Relaxed point defects in As2Se3 (P21/c)

Each is one defect in a periodic cell, named by the atoms that it adds and removes. Nearby atoms may have rearranged, and its site needn't be the most stable one. Unless it was free, the lattice is the bulk crystal's, which may come from another functional.

One interstitial Cu atom (As24CuSe36, charge +1), loosely relaxed in r2SCAN+rVV10:
61
Lattice="0 10.0007 0 0.1046 0 12.0851 12.9803 0 0.0072" pbc="T T T"
As 8.068 6.715 0.143
As 12.323 6.678 0.147
As 3.726 6.818 0.143
Se 12.865 8.783 1.142
Se 4.559 8.889 1.137
Se 8.71 8.775 1.175
Se 2.005 2.045 1.526
Se 10.586 1.956 1.471
Se 6.258 2.063 1.465
Se 6.526 5.916 1.874
Se 10.814 5.857 1.884
Se 2.264 6.052 1.894
Cu 2.971 0.031 2.507
As 1.488 8.15 2.792
As 6.061 8.032 2.911
As 10.241 7.986 2.878
As 0.469 3.02 3.182
As 9.189 2.997 3.182
As 4.891 3.09 3.198
Se 8.597 0.887 4.204
Se 12.915 0.9 4.204
Se 4.284 0.959 4.265
Se 8.835 6.984 4.607
Se 0.239 7.125 4.606
Se 4.555 7.097 4.574
Se 10.759 3.789 4.845
Se 2.01 3.879 4.841
Se 6.454 3.809 4.874
As 11.378 1.738 5.911
As 7.128 1.763 5.937
As 2.652 1.858 5.931
As 10.258 8.226 6.185
As 1.658 8.318 6.222
As 5.966 8.275 6.209
Se 2.313 6.239 7.213
Se 6.573 6.197 7.224
Se 10.988 6.166 7.175
Se 4.102 3.028 7.497
Se 8.532 2.997 7.519
Se 12.796 2.954 7.508
Se 8.787 9.05 7.933
Se 0.1 9.086 7.931
Se 4.458 9.125 7.928
As 8.173 6.913 8.886
As 12.508 6.933 8.884
As 3.859 7.003 8.914
As 11.415 1.901 9.226
As 2.735 1.975 9.227
As 7.102 1.98 9.224
Se 2.09 4.074 10.235
Se 6.526 4.101 10.227
Se 10.909 4.026 10.262
Se 6.797 7.949 10.612
Se 11.049 7.886 10.6
Se 2.427 8.013 10.627
Se 13.012 1.094 10.87
Se 4.336 1.229 10.882
Se 8.643 1.172 10.903
As 0.576 3.161 11.901
As 9.331 3.208 11.949
As 4.974 3.286 11.925

One interstitial Cu atom (As24CuSe36, charge +3), relaxed in r2SCAN+rVV10:
61
Lattice="0 10.0007 0 0.1046 0 12.0851 12.9803 0 0.0072" pbc="T T T"
Cu 2.169 9.972 0.033
As 12.558 6.847 0.137
As 3.905 6.675 0.227
As 8.157 6.721 0.2
Se 4.548 8.776 1.201
Se 8.723 8.807 1.224
Se 1.922 2.02 1.342
Se 0.34 8.91 1.29
Se 10.542 2.047 1.439
Se 6.194 1.969 1.472
Se 2.362 5.832 1.909
Se 6.606 5.877 1.891
Se 11.096 6.048 1.888
As 6.096 7.993 2.924
As 10.32 8.117 2.894
As 1.931 7.931 2.979
As 4.773 2.974 3.2
As 9.203 3.072 3.178
As 0.292 2.93 3.277
Se 12.844 0.772 4.226
Se 4.167 0.854 4.182
Se 8.627 0.967 4.188
Se 4.626 6.998 4.606
Se 9.002 7.006 4.614
Se 0.382 7.059 4.626
Se 10.983 3.807 4.729
Se 1.94 3.755 4.83
Se 6.319 3.773 4.875
As 2.628 1.69 5.864
As 7.044 1.73 5.878
As 11.362 1.738 5.928
As 6.034 8.238 6.188
As 1.789 8.267 6.248
As 10.364 8.254 6.229
Se 11.084 6.208 7.234
Se 2.486 6.202 7.279
Se 6.431 6.171 7.382
Se 4.037 2.897 7.487
Se 8.396 2.976 7.5
Se 12.777 2.976 7.506
Se 8.781 9.002 7.924
Se 0.259 9.123 7.929
Se 4.55 9.193 7.894
As 4.127 7.033 8.834
As 8.202 6.902 8.942
As 12.635 6.999 8.91
As 2.478 2.024 9.126
As 7.081 1.856 9.214
As 11.308 1.975 9.188
Se 6.284 3.912 10.225
Se 2.071 4.124 10.202
Se 10.808 4.089 10.23
Se 11.212 8 10.64
Se 6.858 7.93 10.675
Se 4.075 1.051 10.82
Se 2.506 7.937 10.78
Se 8.678 1.176 10.887
Se 12.853 1.186 10.911
As 0.53 3.275 11.885
As 9.244 3.261 11.915
As 4.832 3.111 11.984

One interstitial Cu atom (As24CuSe36, charge -1), loosely relaxed in r2SCAN+rVV10:
61
Lattice="0 10.0007 0 0.1046 0 12.0851 12.9803 0 0.0072" pbc="T T T"
As 3.7 6.847 0.077
As 8.025 6.8 0.12
As 12.45 6.878 0.065
Se 8.73 8.824 1.198
Se 0.033 8.897 1.208
Se 4.333 8.872 1.185
Se 2.104 2.182 1.395
Se 10.661 1.986 1.478
Se 6.288 2.066 1.477
Se 2.142 5.909 1.806
Se 6.505 5.945 1.823
Se 10.875 5.952 1.775
As 1.583 8.04 2.846
As 5.913 8.059 2.828
Cu 12.813 5.147 2.88
As 10.272 8.071 2.892
As 0.575 2.966 3.144
As 4.876 3.071 3.206
As 9.333 2.984 3.259
Se 4.27 0.934 4.161
Se 8.632 0.884 4.213
Se 0.132 6.987 4.522
Se 4.533 7.009 4.547
Se 8.904 6.983 4.588
Se 0.286 0.507 4.731
Se 2.071 3.775 4.812
Se 10.977 3.63 4.89
Se 6.495 3.808 4.852
As 2.734 1.711 5.906
As 7.118 1.759 5.918
As 11.58 1.531 6.036
As 5.905 8.275 6.142
As 10.349 8.183 6.185
As 1.575 8.261 6.171
Se 10.943 6.113 7.248
Se 6.574 6.232 7.213
Se 2.18 6.107 7.264
Se 4.269 3.03 7.446
Se 8.547 2.974 7.501
Se 12.868 2.955 7.587
Se 4.314 9.086 7.786
Se 13.047 9.007 7.899
Se 8.816 9.077 7.861
As 3.76 6.937 8.849
As 12.542 6.863 8.909
As 8.156 6.994 8.869
As 7.114 2.011 9.231
As 2.875 2.066 9.158
As 11.471 2.003 9.32
Se 2.303 4.19 10.147
Se 6.592 4.138 10.24
Se 10.823 4.121 10.296
Se 2.411 8.049 10.574
Se 6.767 8.033 10.587
Se 11.124 8.02 10.576
Se 4.416 1.23 10.845
Se 8.661 1.184 10.916
Se 0.106 1.299 10.947
As 5.016 3.274 11.922
As 0.808 3.38 11.939
As 9.326 3.211 11.992

One interstitial Cu atom (As24CuSe36, charge +2, atomic moments summing to 0.8 μB), relaxed in r2SCAN+rVV10:
61
Lattice="0 10.0007 0 0.1046 0 12.0851 12.9803 0 0.0072" pbc="T T T"
Cu 2.168 9.966 0.042
As 12.529 6.822 0.142
As 3.881 6.669 0.216
As 8.158 6.718 0.172
Se 4.528 8.769 1.182
Se 8.755 8.796 1.198
Se 0.294 8.882 1.266
Se 1.921 2.07 1.403
Se 6.207 1.979 1.472
Se 10.539 2.043 1.464
Se 2.34 5.84 1.908
Se 6.62 5.892 1.884
Se 11.071 6.016 1.895
As 6.08 8.003 2.912
As 10.335 8.104 2.884
As 1.872 7.95 2.96
As 0.354 2.971 3.245
As 4.798 3 3.199
As 9.164 3.068 3.188
Se 12.856 0.828 4.209
Se 4.182 0.884 4.181
Se 8.586 0.946 4.178
Se 0.358 7.043 4.614
Se 4.644 7.003 4.607
Se 8.988 7.018 4.593
Se 1.968 3.773 4.847
Se 10.833 3.808 4.813
Se 6.34 3.784 4.881
As 2.651 1.709 5.877
As 7.042 1.732 5.888
As 11.349 1.736 5.915
As 6.05 8.238 6.2
As 10.363 8.245 6.219
As 1.766 8.257 6.233
Se 11.056 6.192 7.23
Se 2.462 6.199 7.262
Se 6.575 6.167 7.298
Se 4.062 2.919 7.497
Se 8.411 2.958 7.517
Se 12.758 2.968 7.507
Se 8.819 9.025 7.932
Se 0.24 9.09 7.929
Se 4.541 9.139 7.905
As 8.239 6.907 8.928
As 4.071 6.996 8.868
As 12.606 6.969 8.91
As 2.542 2.007 9.149
As 7.068 1.868 9.227
As 11.325 1.959 9.202
Se 6.316 3.944 10.223
Se 2.087 4.122 10.198
Se 10.792 4.071 10.231
Se 11.198 7.989 10.638
Se 2.506 7.891 10.718
Se 6.863 7.932 10.65
Se 4.117 1.079 10.852
Se 8.645 1.176 10.917
Se 12.881 1.196 10.932
As 0.554 3.288 11.895
As 9.244 3.254 11.939
As 4.861 3.144 11.979
